Relaxed surfaces of LaPd2Ga3 (P6/mmm)

Miller indices refer to the conventional cell with roughly a = 5.4 Å, c = 4.2 Å. A slab's termination, or an adsorbate's site, needn't be the most stable one. Unless it was free, the lattice is the bulk crystal's, which may come from another functional.

A (10-10) slab (6 Ga, 2 La and 4 Pd atoms), relaxed in RPBE with the first 6 atoms held:
12
Lattice="4.3754 0 0 0 5.5336 0 0 0 23.6271" pbc="T T F"
Pd 0 0 6.933
Ga 2.188 1.396 7.27
Ga 2.188 4.138 7.27
Pd 0 2.767 7.916
La 0 0 9.765
Ga 2.188 2.767 9.765
Pd 0 2.767 11.275
Ga 2.188 1.399 12.177
Ga 2.188 4.135 12.177
Pd 0 0 12.871
La 0 2.767 14.321
Ga 2.188 0 14.547

A (10-10) slab with O added as an adsorbate (12 Ga, 4 La, 1 O and 8 Pd atoms), relaxed in RPBE with the first 12 atoms held:
25
Lattice="4.3754 5.5336 0 -4.3754 5.5336 0 0 0 23.6271" pbc="T T F"
Pd 0 0 6.933
Pd 0 5.534 6.933
Ga -2.188 4.138 7.27
Ga 2.188 4.138 7.27
Ga -2.188 6.929 7.27
Ga 2.188 6.929 7.27
Pd 0 2.767 7.916
Pd 0 8.3 7.916
La 0 0 9.765
Ga -2.188 2.767 9.765
Ga 2.188 2.767 9.765
La 0 5.534 9.765
Pd -0.025 2.767 11.561
Pd 0.024 8.301 11.558
Ga 2.187 4.177 11.985
Ga -2.188 6.89 11.984
Ga -2.188 4.203 12.114
Ga 2.187 6.864 12.113
Pd -0.001 5.533 13.084
Pd 4.374 5.532 13.083
Ga 2.186 5.15 14.517
Ga -2.189 5.915 14.515
La -0.247 2.766 14.668
La 0.246 8.298 14.668
O 2.187 8.295 15.607

A (10-10) slab (12 Ga, 4 La and 8 Pd atoms), relaxed in RPBE with the first 12 atoms held:
24
Lattice="4.3754 5.5336 0 -4.3754 5.5336 0 0 0 23.6271" pbc="T T F"
Pd 0 0 6.933
Pd 0 5.534 6.933
Ga -2.188 4.138 7.27
Ga 2.188 4.138 7.27
Ga -2.188 6.929 7.27
Ga 2.188 6.929 7.27
Pd 0 2.767 7.916
Pd 0 8.3 7.916
La 0 0 9.765
Ga -2.188 2.767 9.765
Ga 2.188 2.767 9.765
La 0 5.534 9.765
Pd -0.003 2.767 11.27
Pd 0.003 8.3 11.27
Ga -2.188 4.132 12.185
Ga 2.188 4.135 12.172
Ga -2.188 6.933 12.172
Ga 2.188 6.935 12.186
Pd 0 0 12.861
Pd 0 5.534 12.861
La 0.006 2.767 14.324
La -0.006 8.301 14.324
Ga -2.188 5.546 14.54
Ga 2.188 5.521 14.54
